Relaxed surfaces of La4Sc4ClS10P (P1)

Miller indices refer to the conventional cell with roughly a = 7.2 Å, b = 9.7 Å, c = 6.6 Å, alpha = 90.0°, beta = 90.0°, gamma = 90.0°. A slab's termination, or an adsorbate's site, needn't be the most stable one. Unless it was free, the lattice is the bulk crystal's, which may come from another functional.

A (1-11) slab (3 Cl, 12 La, 3 P, 30 S and 12 Sc atoms), relaxed in r2SCAN with the first 23 atoms held:
60
Lattice="9.736 0 0 -4.4116 10.8355 0 0 0 29.2249" pbc="T T F"
Cl 7.17 5.704 12.205
S 5.445 2.558 12.593
S -2.22 9.269 12.636
Sc 7.919 3.211 12.868
Sc 3.036 3.356 12.899
S 0.584 4.117 13.177
S 3.81 8.211 13.168
S 8.649 0.97 13.639
La 1.443 6.64 14.215
S 0.996 10.107 14.317
S 2.613 1.476 14.62
La 5.963 6.858 14.628
P 3.829 4.906 14.815
Sc 3.449 9.936 15.02
Sc -1.439 9.85 15.075
S 7.493 3.968 15.326
S -1.065 7.364 15.482
La 5.268 2.104 15.598
S -3.874 9.587 15.904
La 0.142 2.191 15.963
Cl 2.691 7.923 16.589
S 7.449 0.653 17.02
S 0.967 4.777 16.977
Cl 2.036 3.649 7.803
S 0.146 0.565 8.214
Sc 2.523 1.309 8.604
S 5.14 1.915 8.622
Sc 7.507 1.074 8.717
S -1.558 5.83 8.876
S -1.288 9.798 9.224
La 5.923 4.411 9.89
S 5.436 7.797 9.945
La 0.621 4.556 10.151
S 2.654 10 10.175
Sc -1.818 7.719 10.435
P 8.235 2.65 10.457
Sc 3.17 7.626 10.87
S 2.203 1.819 10.978
S 3.353 5.14 11.033
La -4.292 10.597 11.06
S 0.648 7.374 11.399
La 0.166 10.754 11.482
Sc 3.422 5.491 17.2
Sc -1.44 5.667 17.438
S 5.825 6.389 17.623
S -0.637 10.433 17.6
S 4.28 3.258 17.972
La -3.024 9.018 18.584
S 0.947 1.46 18.889
La 1.461 8.893 19.098
S 7.89 3.631 19.304
Sc 8.091 1.02 19.359
Sc 3.534 1.446 19.422
P -0.838 7.102 19.477
S 2.974 6.286 19.625
La 0.92 4.386 19.844
S 4.262 9.54 19.923
La 5.297 4.678 20.116
S 5.744 0.652 20.338
S 3.203 3.152 21.216

A (1-11) slab (3 Cl, 12 La, 3 P, 30 S and 12 Sc atoms), relaxed in r2SCAN with the first 22 atoms held:
60
Lattice="9.736 0 0 -4.4116 10.8355 0 0 0 28.8367" pbc="T T F"
S 0.188 0.339 12.205
S 2.258 7.051 12.247
Sc 2.661 0.992 12.48
Sc 7.514 1.137 12.511
S 5.062 1.898 12.788
S -1.448 5.992 12.78
S -1.02 9.587 13.251
La 5.921 4.421 13.826
S 5.474 7.888 13.928
La 0.706 4.639 14.24
S 2.68 10.093 14.232
P 8.307 2.687 14.427
Sc -1.809 7.717 14.632
Sc 3.04 7.631 14.687
S 2.236 1.749 14.938
S 3.413 5.145 15.094
La 5.335 10.721 15.209
S 0.604 7.368 15.516
La 0.208 10.808 15.574
Cl 7.17 5.704 16.201
S 5.445 2.558 16.589
S -2.22 9.269 16.632
S 0.344 9.418 7.751
S 5.222 10.643 8.005
Sc 2.77 9.652 8.234
Sc -2.12 9.727 8.267
S 2.934 3.616 8.512
S 3.427 7.456 8.801
La 0.697 2.17 9.52
S 0.209 5.664 9.56
S -2.583 7.804 9.705
La 5.025 2.401 9.942
P 2.984 0.404 10.051
Sc 2.648 5.502 10.115
S 7.798 2.901 10.418
Sc -2.059 5.431 10.484
S 2.343 10.41 10.501
La 0.147 8.448 10.78
S 5.147 5.169 11.014
La 4.687 8.498 11.229
Cl 1.958 3.477 11.834
Sc 7.913 3.259 16.887
Sc 3.047 3.433 17.087
S 3.865 8.192 17.126
S 0.586 4.142 17.198
S 8.536 0.93 17.535
La 1.517 6.771 18.31
S 0.967 10.121 18.343
S 2.666 1.432 18.82
La 5.913 6.772 18.795
Sc -1.516 9.681 18.949
P 3.783 4.818 19.03
Sc 3.442 9.88 19.211
S 7.544 4.003 19.257
La 5.416 2.184 19.451
S -1.055 7.339 19.488
La 0.004 2.078 19.709
S -3.854 9.583 19.875
Cl 2.792 7.929 20.596
S 7.539 0.853 20.893

A (-121) slab (3 Cl, 12 La, 3 P, 30 S and 12 Sc atoms), relaxed in r2SCAN with the first 20 atoms held:
60
Lattice="9.8589 0 0 0.7535 13.7476 0 0 0 25.2797" pbc="T T F"
S 8.225 13.382 11.233
S 1.87 10.697 11.315
S 2.672 3.767 11.376
Cl 7.587 6.298 11.482
S 4.762 8.521 11.816
La 4.799 5.513 12.155
La 0.308 5.247 12.431
Sc 1.8 1.633 12.545
Sc 6.821 1.699 12.643
P 9.286 2.489 12.589
Sc 2.236 8.538 12.646
S 4.293 0.884 12.676
Sc 7.158 8.624 12.704
La 4.273 11.833 12.933
La 9.546 11.568 13.072
S 9.602 8.531 13.473
S 6.833 10.816 13.759
S 1.819 13.336 13.923
S 6.054 3.706 14.047
S 2.663 6.349 13.955
S 2.862 2.904 7.829
Cl 2.836 9.622 7.931
S 6.68 0.617 8.049
S 7.764 7.529 7.98
S 9.975 11.707 8.298
Sc 2.355 4.795 9.147
Sc 7.184 5.386 9.137
La 5.429 8.75 9.096
La 9.947 8.944 9.085
P 4.734 5.982 9.194
Sc 7.621 12.257 9.21
S 9.578 4.47 9.268
Sc 2.429 11.894 9.276
S 4.998 11.949 9.513
La 4.318 1.405 9.555
La 8.858 1.729 9.655
S 1.552 0.4 10.307
S 6.404 3.173 10.522
S 1.579 7.092 10.611
S 7.809 9.933 10.558
S 2.826 9.999 14.584
S 7.211 0.191 14.737
S 6.554 7.16 14.681
Cl 2.277 2.972 15.008
La 4.826 1.513 15.694
La 9.25 1.987 15.682
S 9.393 5.15 15.683
Sc 6.697 4.883 16.042
S 9.657 11.123 16.009
P 4.753 12.522 16.019
Sc 7.097 11.649 16.07
Sc 2.165 12.354 16.147
Sc 2.06 5.552 16.208
La 4.452 8.339 16.249
La 9.04 8.321 16.215
S 4.447 5.508 16.987
S 6.919 2.761 17.217
S 1.738 7.672 17.282
S 0.837 0.507 17.426
S 6.759 9.527 17.387

A (100) slab (2 Cl, 8 La, 2 P, 20 S and 8 Sc atoms), relaxed in r2SCAN with the first 16 atoms held:
40
Lattice="6.6485 0 0 0.0608 9.6681 0 0 0 29.1987" pbc="T T F"
La 3.275 2.278 12.141
Cl 1.019 7.2 12.585
Sc 0.059 0.055 12.788
Sc 0.146 4.694 12.805
S 5.977 2.402 13.118
La 3.815 7.261 13.501
S 2.219 0.484 14.183
S 2.26 4.208 14.174
S 5.635 5.397 15.016
S 5.657 9.046 15.021
La 0.44 2.351 15.794
S 2.723 7.186 16.169
Sc 3.536 4.784 16.396
Sc 3.569 9.595 16.437
S 4.3 2.38 16.596
La 6.605 7.257 17.041
S 5.733 9.43 8.016
S 5.717 5.004 8.131
S 2.678 7.193 8.723
La 6.478 2.337 9.017
S 3.694 2.396 9.175
Sc 3.591 4.965 9.337
Sc 3.594 9.463 9.286
La 6.633 7.29 9.664
S 1.366 0.456 10.649
S 1.409 4.25 10.694
S 4.737 5.38 11.508
P 4.74 9.106 11.468
S 1.413 0.479 17.775
S 1.457 4.235 17.753
S 4.872 5.327 18.571
P 4.859 9.127 18.628
La 3.465 2.247 19.425
Sc 0.238 0.232 19.922
Sc 0.349 4.516 19.908
Cl 0.448 7.159 20.229
La 3.328 7.237 20.152
S 6.035 2.404 20.659
S 2.367 0.099 21.142
S 2.471 4.577 21.066

A (001) slab (2 Cl, 8 La, 2 P, 20 S and 8 Sc atoms), relaxed in r2SCAN with the first 16 atoms held:
40
Lattice="7.1966 0 0 0.034 9.6683 0 0 0 28.1289" pbc="T T F"
S 4.001 7.19 11.578
La 0.717 2.317 12.127
Sc 3.689 9.532 12.328
Sc 3.69 4.893 12.386
La 6.691 7.224 12.657
Cl 3.472 2.383 13.246
S 1.513 9.066 13.619
S 1.522 5.355 13.661
S 5.087 5.362 14.485
S 5.109 9.085 14.468
S 7.077 2.373 14.905
La 3.074 7.292 15.538
Sc 0.126 4.77 15.73
Sc 0.185 9.626 15.731
La 4.423 2.301 16.03
S 0.345 7.168 16.506
S 4.992 9.496 7.877
S 4.826 5.133 8.11
S 7.142 2.443 8.611
La 3.356 7.501 8.929
Sc 7.066 0.02 9.203
La 4.302 2.386 9.199
Sc 6.966 4.814 9.245
S 0.468 7.218 9.606
P 2.305 0.439 10.284
S 2.269 4.194 10.456
S 5.888 0.483 11.319
S 5.912 4.242 11.396
P 2.358 0.46 16.946
S 2.386 4.184 16.883
S 5.89 4.151 17.849
S 5.943 0.475 17.956
S 4.23 7.208 18.669
La 0.809 2.339 18.798
Sc 3.534 4.848 18.931
Sc 3.574 9.595 19.012
La 7.202 7.425 19.189
Cl 3.658 2.437 19.923
S 1.406 5.087 20.098
S 1.475 9.517 20.344

A (111) slab (3 Cl, 12 La, 3 P, 30 S and 12 Sc atoms), relaxed in r2SCAN with the first 22 atoms held:
60
Lattice="9.736 0 0 4.545 10.855 0 0 0 28.7826" pbc="T T F"
S 5.474 1.727 12.197
S 12.038 5.915 12.209
Sc 3.04 0.963 12.436
Sc 7.927 1.058 12.474
S 0.604 0.139 12.712
P 8.374 6.88 12.666
S 8.716 3.276 13.17
La 5.988 8.387 13.712
S 5.512 5.057 13.836
La 10.508 8.181 14.133
S 2.68 2.782 14.157
S 8.355 10.158 14.365
Sc 7.985 5.219 14.525
Sc 3.103 5.28 14.661
S 7.516 0.357 14.906
S 3.48 7.79 15.044
La 5.335 2.362 15.24
S 10.387 5.504 15.439
La 9.944 2.119 15.525
Cl 7.236 7.225 16.149
S 7.56 3.68 16.586
S 5.541 10.348 16.573
S 10.039 3.297 7.77
S 5.209 2.233 8.021
Sc 2.754 3.188 8.242
Sc 7.599 3.105 8.28
P 12.787 9.355 8.304
S 3.385 5.398 8.711
S 9.987 7.342 9.43
La 10.502 10.56 9.374
S 7.184 5.063 9.611
La 5.077 10.499 9.8
Sc 12.477 7.496 9.92
S 8.194 1.577 10.066
Sc 7.71 7.526 10.381
S 7.848 10.055 10.407
S 2.313 2.567 10.555
La 9.91 4.672 10.801
S 5.183 7.732 10.933
La 4.689 4.452 11.145
Cl 11.757 9.454 11.791
Sc 12.862 9.511 16.948
Sc 8.01 9.634 16.853
P 3.913 4.637 17.043
S 10.426 8.768 17.136
S 4.07 1.104 17.467
La 11.273 6.062 18.18
S 10.701 2.772 18.315
La 5.956 5.99 18.635
S 8.008 0.546 18.831
S 3.881 8.032 18.805
Sc 8.236 3.172 18.89
Sc 3.466 3.075 19.11
S 7.657 8.952 19.212
S 8.692 5.512 19.429
La 5.609 10.852 19.386
La 5.285 0.068 19.679
S 5.907 3.218 19.838
Cl 2.849 5.049 20.519
S 3.092 1.265 20.874
